Relaxed structures: I4/mmm Dy2O2Te(103) on Pm-3m BaSnO3(110)

3 cells of Dy2O2Te(103) on 4 of BaSnO3(110), with [33-1] along [1-12]; the film is strained by −0.3% and −3.1% in the plane and +2.0% along its normal. The learned potential PET-MAD placed the film on the substrate, for up to three pairs of terminations. DFT then relaxed up to 6 Å on each side of the interface, with the rest of the substrate held and the rest of the film rigid, and the same atoms of each slab alone.

The interface (28 Ba, 48 Dy, 132 O, 28 Sn and 24 Te atoms), relaxed in r2SCAN+rVV10:
260
Lattice="8.2465 5.8312 0 -8.2465 5.8312 0 0 0 57.6" pbc="T T F"
O -6.184 4.471 7.192
O -2.061 4.471 7.192
O 2.063 4.471 7.192
O 6.186 4.47 7.192
Ba -4.122 5.684 8.2
Ba 0.001 5.684 8.2
Ba 4.124 5.684 8.2
Ba 0.001 11.515 8.2
O 0.001 2.621 8.344
O -4.122 8.452 8.344
O 0.001 8.452 8.344
O 4.124 8.452 8.344
Sn -2.06 2.974 8.441
Sn 2.063 2.974 8.441
Sn -2.06 8.805 8.441
Sn 2.063 8.805 8.441
O -6.185 7.136 9.639
O -2.061 7.136 9.639
O 2.062 7.136 9.639
O 6.185 7.136 9.639
O -2.065 4.23 10.012
O 2.058 4.23 10.012
O -2.065 10.061 10.012
O 2.058 10.061 10.012
O -0.001 0.017 11.271
Ba -0.002 2.889 11.322
Sn -6.185 5.826 11.275
O -4.124 5.848 11.271
Sn -2.062 5.826 11.275
O -0.001 5.848 11.271
Sn 2.061 5.826 11.275
O 4.123 5.848 11.271
Sn 6.184 5.826 11.275
Ba -4.126 8.72 11.322
Ba -0.003 8.72 11.322
Ba 4.121 8.72 11.322
O -2.062 1.458 12.744
O 2.062 1.458 12.744
O -6.185 4.373 12.744
O -2.062 4.373 12.744
O 2.062 4.373 12.744
O 6.185 4.373 12.744
O -2.062 7.289 12.744
O 2.062 7.289 12.744
Ba 0 0 14.202
O -4.123 2.916 14.202
Sn -2.062 2.916 14.202
O 0 2.916 14.202
Sn 2.062 2.916 14.202
O 4.123 2.916 14.202
Ba -4.123 5.831 14.202
Ba 0 5.831 14.202
Ba 4.123 5.831 14.202
Sn -2.062 8.747 14.202
O 0 8.747 14.202
Sn 2.062 8.747 14.202
O -2.062 1.458 15.659
O 2.062 1.458 15.659
O -6.185 4.373 15.659
O -2.062 4.373 15.659
O 2.062 4.373 15.659
O 6.185 4.373 15.659
O -2.062 7.289 15.659
O 2.062 7.289 15.659
O 0 0 17.117
Ba -4.123 2.916 17.117
Ba 0 2.916 17.117
Ba 4.123 2.916 17.117
Sn -6.185 5.831 17.117
O -4.123 5.831 17.117
Sn -2.062 5.831 17.117
O 0 5.831 17.117
Sn 2.062 5.831 17.117
O 4.123 5.831 17.117
Sn 6.185 5.831 17.117
Ba 0 8.747 17.117
O -2.062 1.458 18.575
O 2.062 1.458 18.575
O -6.185 4.373 18.575
O -2.062 4.373 18.575
O 2.062 4.373 18.575
O 6.185 4.373 18.575
O -2.062 7.289 18.575
O 2.062 7.289 18.575
Ba 0 0 20.033
O -4.123 2.916 20.033
Sn -2.062 2.916 20.033
O 0 2.916 20.033
Sn 2.062 2.916 20.033
O 4.123 2.916 20.033
Ba -4.123 5.831 20.033
Ba 0 5.831 20.033
Ba 4.123 5.831 20.033
Sn -2.062 8.747 20.033
O 0 8.747 20.033
Sn 2.062 8.747 20.033
O -2.062 1.458 21.491
O 2.062 1.458 21.491
O -6.185 4.373 21.491
O -2.062 4.373 21.491
O 2.062 4.373 21.491
O 6.185 4.373 21.491
O -2.062 7.289 21.491
O 2.062 7.289 21.491
Sn -6.195 5.843 22.933
Sn -2.062 5.821 22.918
Sn 6.192 5.847 22.948
O -4.123 5.852 22.94
Ba 0.02 8.743 22.868
Ba 4.142 8.716 22.914
O -0.008 11.643 22.916
Ba 0.031 2.874 23.034
Ba 4.046 2.906 22.962
Sn 2.062 5.792 22.986
O 4.123 5.803 22.963
O 0.008 5.862 22.974
O -2.097 4.294 24.243
O -1.97 10.191 24.326
O 2.091 10.174 24.35
O 1.999 4.293 24.437
O -6.271 7.201 24.439
O -2.092 7.136 24.509
O 2.154 7.167 24.542
O 6.228 7.202 24.552
O 0.054 8.515 25.664
O -4.039 8.719 25.721
Sn -1.995 8.742 25.688
Ba -4.243 5.965 25.818
O 4.141 8.506 25.826
Sn 2.083 8.777 25.762
Sn -2.145 3.123 25.853
Ba 4.224 5.7 25.923
Ba 0.033 5.765 25.917
Ba 0.019 11.645 25.921
O -0.176 2.831 25.995
Sn 2.055 2.997 26.158
O -2.215 4.802 27.02
O 2.116 4.812 27.237
O -1.908 9.904 27.227
O 2.099 9.989 27.31
O -3.607 7.201 28.469
O 4.618 5.481 28.709
O -3.558 3.19 28.824
Dy -2.728 5.204 29.089
Dy -2.782 9.243 29.067
Dy 2.532 5.271 29.367
Te -0.134 7.259 29.41
Dy 2.587 9.233 29.375
Dy -5.582 7.246 29.456
Te -0.126 3.234 29.594
Te -0.117 11.379 29.567
Dy 5.358 7.228 29.709
O 3.43 3.364 30.094
O -4.794 5.298 30.117
O 3.244 7.239 30.209
O 2.039 5.279 31.644
O -6.106 7.248 31.639
O 2.037 9.214 31.626
Dy 2.903 3.378 32.296
Dy -5.343 5.284 32.301
Dy 2.811 7.245 32.336
Dy 0.038 1.418 32.381
Dy -0.03 5.279 32.36
Te 5.529 5.304 32.422
Te -2.695 7.243 32.393
Dy -0.032 9.203 32.357
Te -2.728 3.322 32.458
O 0.819 3.353 33.133
O -7.435 5.301 33.123
O 0.748 7.246 33.101
O -0.519 1.409 34.55
O -0.518 5.296 34.55
O -0.518 9.184 34.55
Dy 0.282 3.352 35.279
Dy -2.615 5.297 35.264
Te 2.955 5.294 35.271
Te -5.291 7.238 35.271
Dy 0.282 7.24 35.279
Dy 5.631 7.24 35.264
Dy -2.615 9.184 35.264
Te 2.955 9.182 35.271
Dy 0.282 11.127 35.279
O -1.815 3.353 35.993
O 6.432 5.297 35.993
O -1.815 7.241 35.993
O -3.114 5.296 37.441
O 5.133 7.24 37.441
O -3.114 9.184 37.441
Te 0.36 1.407 38.161
Dy -2.313 3.352 38.169
Dy 3.036 3.353 38.154
Dy -5.21 5.297 38.154
Te 0.36 5.294 38.161
Dy 5.934 5.296 38.169
Dy -2.313 7.24 38.169
Dy 3.036 7.24 38.154
Te 0.36 9.182 38.161
O -4.41 3.353 38.883
O 3.837 5.297 38.883
O -4.41 7.241 38.883
O 2.538 3.352 40.331
O -5.709 5.296 40.331
O 2.538 7.24 40.331
Dy 0.441 3.353 41.044
Dy 0.441 7.24 41.044
Dy 0.441 11.128 41.044
Te -2.235 5.294 41.051
Dy 3.338 5.296 41.059
Dy -4.908 7.24 41.059
Te 6.011 7.238 41.051
Te -2.235 9.182 41.051
Dy 3.339 9.184 41.059
O 1.242 1.41 41.773
O 1.242 5.297 41.773
O 1.242 9.184 41.773
O -0.057 3.352 43.221
O -0.057 7.24 43.221
O -0.057 11.127 43.221
Dy 0.743 1.409 43.949
Dy -2.154 3.353 43.934
Te 3.416 3.351 43.941
Te -4.83 5.294 43.941
Dy 0.743 5.296 43.949
Dy 6.092 5.297 43.934
Dy -2.154 7.24 43.934
Te 3.416 7.238 43.941
Dy 0.743 9.184 43.949
O -1.354 1.41 44.663
O -1.354 5.297 44.663
O -1.353 9.184 44.663
O -2.656 3.354 46.093
O 5.591 5.297 46.093
O -2.656 7.241 46.093
Dy 3.481 5.298 46.745
Dy -4.765 7.242 46.745
Dy 3.481 9.186 46.745
Dy -1.848 1.411 46.859
Te 0.803 3.353 46.852
Te -7.444 5.297 46.852
Dy -1.848 5.298 46.859
Te 0.803 7.241 46.852
Dy -1.848 9.185 46.859
O 4.263 3.355 47.475
O -3.983 5.299 47.475
O 4.263 7.242 47.475
O 3.001 5.299 48.95
O -5.245 7.243 48.95
O 3.001 9.187 48.95
Dy 3.831 3.356 49.608
Dy -4.416 5.3 49.608
Dy 3.831 7.243 49.608
Dy 0.959 1.414 49.734
Dy 0.959 5.301 49.734
Dy 0.959 9.188 49.734
Te -1.787 3.364 49.752
Te 6.459 5.308 49.752
Te -1.787 7.251 49.752
O 1.764 3.356 50.442
O -6.482 5.3 50.442
O 1.764 7.244 50.442

The strained slab of I4/mmm Dy2O2Te(103) alone (48 Dy, 48 O and 24 Te atoms), relaxed in r2SCAN+rVV10:
120
Lattice="8.2465 5.8312 0 -8.2465 5.8312 0 0 0 35.84" pbc="T T F"
O -3.688 3.245 7.093
O 4.558 5.189 7.093
O -3.688 7.133 7.093
Te -0.114 3.247 7.769
Dy -2.888 5.19 7.794
Te -0.113 7.134 7.768
Dy 5.359 7.134 7.794
Dy -2.888 9.077 7.794
Te -0.113 11.021 7.768
Dy 2.49 5.189 7.915
Dy -5.756 7.133 7.915
Dy 2.49 9.076 7.915
O 3.321 3.245 8.58
O -4.926 5.189 8.58
O 3.321 7.133 8.579
O 2.068 5.188 10.049
O -6.178 7.132 10.049
O 2.068 9.076 10.049
Dy -0.065 1.3 10.666
Te -2.724 3.241 10.67
Dy -0.065 5.188 10.666
Te 5.522 5.184 10.67
Te -2.724 7.128 10.67
Dy -0.065 9.075 10.666
Dy 2.848 3.244 10.775
Dy -5.398 5.188 10.776
Dy 2.848 7.132 10.775
O 0.74 3.244 11.433
O 0.74 7.132 11.433
O 0.74 11.019 11.433
O -0.561 1.3 12.863
O -0.561 5.188 12.863
O -0.561 9.075 12.863
Dy 0.24 3.244 13.591
Dy -2.658 5.189 13.577
Te 2.912 5.186 13.584
Te -5.334 7.13 13.584
Dy 0.24 7.131 13.591
Dy 5.589 7.132 13.577
Dy -2.658 9.076 13.577
Te 2.912 9.073 13.584
Dy 0.24 11.019 13.591
O -1.857 3.245 14.306
O 6.389 5.189 14.306
O -1.857 7.133 14.306
O -3.156 5.188 15.753
O 5.09 7.132 15.753
O -3.156 9.075 15.753
Te 0.317 1.299 16.474
Dy -2.356 3.244 16.482
Dy 2.994 3.245 16.467
Dy -5.253 5.189 16.467
Te 0.317 5.186 16.474
Dy 5.891 5.188 16.482
Dy -2.355 7.131 16.482
Dy 2.994 7.132 16.467
Te 0.317 9.073 16.474
O -4.452 3.245 17.196
O 3.794 5.189 17.196
O -4.452 7.133 17.196
O 2.495 3.244 18.643
O -5.751 5.188 18.643
O 2.495 7.132 18.643
Dy 0.398 3.245 19.357
Te -2.278 5.186 19.364
Dy 3.296 5.188 19.372
Dy -4.951 7.131 19.372
Dy 0.398 7.132 19.357
Te 5.969 7.13 19.364
Te -2.278 9.073 19.364
Dy 3.296 9.075 19.372
Dy 0.398 11.02 19.357
O 1.199 1.301 20.086
O 1.199 5.189 20.086
O 1.199 9.076 20.086
O -0.1 3.244 21.533
O -0.1 7.132 21.533
O -0.1 11.019 21.533
Dy -2.197 3.245 22.247
Dy 6.05 5.188 22.247
Dy -2.197 7.132 22.247
Dy 0.701 1.3 22.262
Te 3.374 3.242 22.254
Te -4.873 5.186 22.254
Dy 0.701 5.188 22.262
Te 3.374 7.13 22.254
Dy 0.701 9.075 22.262
O -1.396 1.301 22.976
O -1.396 5.189 22.976
O -1.396 9.076 22.976
O -2.698 3.245 24.405
O 5.548 5.189 24.405
O -2.698 7.133 24.405
Dy 3.439 5.19 25.057
Dy -4.808 7.134 25.057
Dy 3.439 9.078 25.057
Te 0.76 3.245 25.165
Dy -1.89 5.19 25.172
Te 0.76 7.132 25.165
Dy 6.356 7.133 25.172
Dy -1.89 9.077 25.172
Te 0.76 11.02 25.165
O 4.221 3.247 25.788
O -4.026 5.19 25.788
O 4.221 7.134 25.788
O 2.959 5.191 27.263
O -5.288 7.135 27.263
O 2.959 9.079 27.263
Dy 3.788 3.248 27.92
Dy -4.458 5.191 27.92
Dy 3.788 7.135 27.92
Dy 0.917 1.305 28.046
Dy 0.916 5.193 28.046
Dy 0.917 9.08 28.046
Te -1.83 3.256 28.065
Te 6.417 5.199 28.065
Te -1.83 7.143 28.065
O 1.722 3.248 28.754
O -6.525 5.192 28.754
O 1.722 7.135 28.754
